Relaxed crystal structures

CaPdBN (P4/nmm), relaxed in r2SCAN:
{"group": "P4/nmm", "origin": 2, "cell": {"a": 3.767, "c": 7.613}, "sites": [["Ca", "2c", 0.25, 0.25, 0.3411], ["Pd", "2a", 0.75, 0.25, 0], ["B", "2c", 0.25, 0.25, 0.8319], ["N", "2c", 0.25, 0.25, 0.6534]]}
